Relaxed crystal structures

As16S17 (P1), relaxed in r2SCAN+rVV10:
{"group": "P1", "cell": {"a": 6.811, "b": 6.952, "c": 18.709, "alpha": 80.14, "beta": 78.7, "gamma": 86.77}, "sites": [["As", "1a", 0, 0, 0], ["As", "1a", -0.0102, -0.0191, 0.5024], ["As", "1a", -0.0621, -0.0015, 0.6895], ["As", "1a", -0.054, 0.0284, 0.1862], ["As", "1a", -0.0297, 0.6397, 0.6624], ["As", "1a", -0.0234, 0.6683, 0.163], ["As", "1a", 0.0781, 0.4699, 0.3811], ["As", "1a", 0.1474, 0.5292, 0.859], ["As", "1a", 0.3325, 0.9376, 0.5457], ["As", "1a", 0.342, 0.9585, 0.0438], ["As", "1a", 0.4526, 0.7105, 0.7819], ["As", "1a", 0.4967, 0.7575, 0.2772], ["As", "1a", 0.5347, 0.4069, 0.2497], ["As", "1a", 0.5614, 0.3724, 0.7536], ["As", "1a", 0.5946, 0.4145, 0.4387], ["As", "1a", 0.6003, 0.4414, 0.9405], ["S", "1a", 0.1684, 0.7734, 0.3245], ["S", "1a", 0.2521, 0.0914, 0.6436], ["S", "1a", 0.2629, 0.1166, 0.1405], ["S", "1a", 0.2183, 0.3092, 0.289], ["S", "1a", 0.2341, 0.2863, 0.7917], ["S", "1a", 0.2971, 0.6382, 0.6145], ["S", "1a", 0.3035, 0.6612, 0.1139], ["S", "1a", 0.2598, 0.3921, 0.4705], ["S", "1a", 0.2626, 0.4279, 0.9634], ["S", "1a", 0.6179, 0.7387, 0.8694], ["S", "1a", 0.6368, 0.7238, 0.3779], ["S", "1a", 0.6878, 0.2587, 0.3408], ["S", "1a", 0.707, 0.2598, 0.8509], ["S", "1a", 0.8154, 0.1395, 0.5903], ["S", "1a", 0.828, 0.1669, 0.0856], ["S", "1a", 0.86, 0.6901, 0.5553], ["S", "1a", 0.8668, 0.7128, 0.0561]]}

As16S17 (P2), relaxed in r2SCAN+rVV10:
{"group": "P2", "cell": {"a": 9.999, "b": 8.935, "c": 9.85, "beta": 102.37}, "sites": [["As", "2e", -0.0206, 0.2, 0.1906], ["As", "2e", 0.131, 0.5157, 0.0392], ["S", "1a", 0, 0.0671, 0], ["S", "2e", 0.1497, 0.3689, 0.2242], ["S", "2e", 0.1904, 0.3675, 0.8789], ["As", "2e", 0.021, 0.8111, 0.6788], ["As", "2e", 0.1696, 0.6043, 0.5926], ["S", "2e", 0.1873, 0.7135, 0.3921], ["S", "1b", 0, 0.4487, 0.5], ["S", "1b", 0, 0.9705, 0.5], ["As", "2e", 0.5244, 0.7655, 0.1811], ["As", "2e", 0.6686, 0.974, 0.0912], ["S", "2e", 0.681, 0.8729, 0.8865], ["S", "1c", 0.5, 0.6081, 0], ["S", "1c", 0.5, 0.1324, 0], ["As", "2e", 0.5147, 0.3106, 0.6802], ["As", "2e", 0.6655, 0.1031, 0.6012], ["S", "2e", 0.6913, 0.2061, 0.4], ["S", "1d", 0.5, 0.4683, 0.5], ["S", "1d", 0.5, 0.9441, 0.5]]}

Tl4As2S5 (Cm), relaxed in r2SCAN+rVV10:
{"group": "Cm", "cell": {"a": 10.013, "b": 7.207, "c": 8.814, "beta": 111.26}, "sites": [["Tl", "2a", 0, 0, 0], ["Tl", "2a", -0.015, 0, 0.5621], ["Tl", "2a", 0.2386, 0, 0.3848], ["Tl", "2a", 0.568, 0, 0.677], ["As", "2a", 0.3342, 0, 0.9107], ["As", "2a", 0.5845, 0, 0.2932], ["S", "2a", 0.5828, 0, 0.0297], ["S", "4b", 0.3064, 0.2379, 0.7371], ["S", "4b", 0.4392, 0.2424, 0.2712]]}

Cu6As4S9 (P1), relaxed in r2SCAN+rVV10:
{"group": "P1", "cell": {"a": 9.031, "b": 9.023, "c": 9.773, "alpha": 90.1, "beta": 107.78, "gamma": 109.42}, "sites": [["Cu", "1a", 0, 0, 0], ["Cu", "1a", 0.0446, 0.3511, 0.8058], ["Cu", "1a", 0.1329, 0.0505, 0.3966], ["Cu", "1a", 0.3376, 0.4514, 0.5993], ["Cu", "1a", 0.3784, 0.777, 0.404], ["Cu", "1a", 0.4472, 0.1438, 0.1902], ["Cu", "1a", 0.498, 0.4981, 0.9971], ["Cu", "1a", 0.5768, 0.1699, 0.6015], ["Cu", "1a", 0.6477, 0.5269, 0.3841], ["Cu", "1a", 0.6917, 0.9063, 0.1918], ["Cu", "1a", 0.805, 0.5974, 0.8066], ["Cu", "1a", 0.8528, 0.9378, 0.6108], ["As", "1a", 0.093, 0.7003, 0.6146], ["As", "1a", 0.175, 0.3905, 0.2174], ["As", "1a", 0.2565, 0.7552, 0.9971], ["As", "1a", 0.2822, 0.0646, 0.7819], ["As", "1a", 0.5082, 0.8328, 0.7843], ["As", "1a", 0.7584, 0.2569, 1.0022], ["As", "1a", 0.8724, 0.287, 0.3725], ["As", "1a", 0.929, 0.6089, 0.2053], ["S", "1a", 0.0553, 0.1031, 0.801], ["S", "1a", 0.0823, 0.4395, 0.5975], ["S", "1a", 0.1321, 0.7969, 0.3943], ["S", "1a", 0.2016, 0.1517, 0.2015], ["S", "1a", 0.2494, 0.4922, 1.009], ["S", "1a", 0.3365, 0.198, 0.5998], ["S", "1a", 0.4022, 0.5337, 0.3962], ["S", "1a", 0.4371, 0.8867, 0.2059], ["S", "1a", 0.49, 0.244, 0.9888], ["S", "1a", 0.5494, 0.5994, 0.7957], ["S", "1a", 0.5938, 0.9265, 0.5994], ["S", "1a", 0.6348, 0.2745, 0.4049], ["S", "1a", 0.7004, 0.6553, 0.1966], ["S", "1a", 0.7412, 0.9902, 0.9865], ["S", "1a", 0.7838, 0.3365, 0.7938], ["S", "1a", 0.8368, 0.6823, 0.5942], ["S", "1a", 0.8806, 0.0437, 0.4032], ["S", "1a", 0.9974, 0.7477, 0.0109]]}

AuAsS (Pca21), relaxed in r2SCAN+rVV10:
{"group": "Pca2_1", "cell": {"a": 7.948, "b": 5.825, "c": 5.666}, "sites": [["Au", "4a", 0.0016, 0.2494, 0], ["As", "4a", 0.0988, 0.1393, 0.4011], ["S", "4a", 0.0871, 0.6406, 0.1033]]}

AuAsS (P21), relaxed in r2SCAN+rVV10:
{"group": "P2_1", "cell": {"a": 6.3, "b": 3.726, "c": 5.745, "beta": 89.61}, "sites": [["Au", "2a", 0.562, 0.176, 0.7854], ["As", "2a", 0.8693, 0.0405, 0.0137], ["S", "2a", 0.7653, 0.862, 0.3643]]}
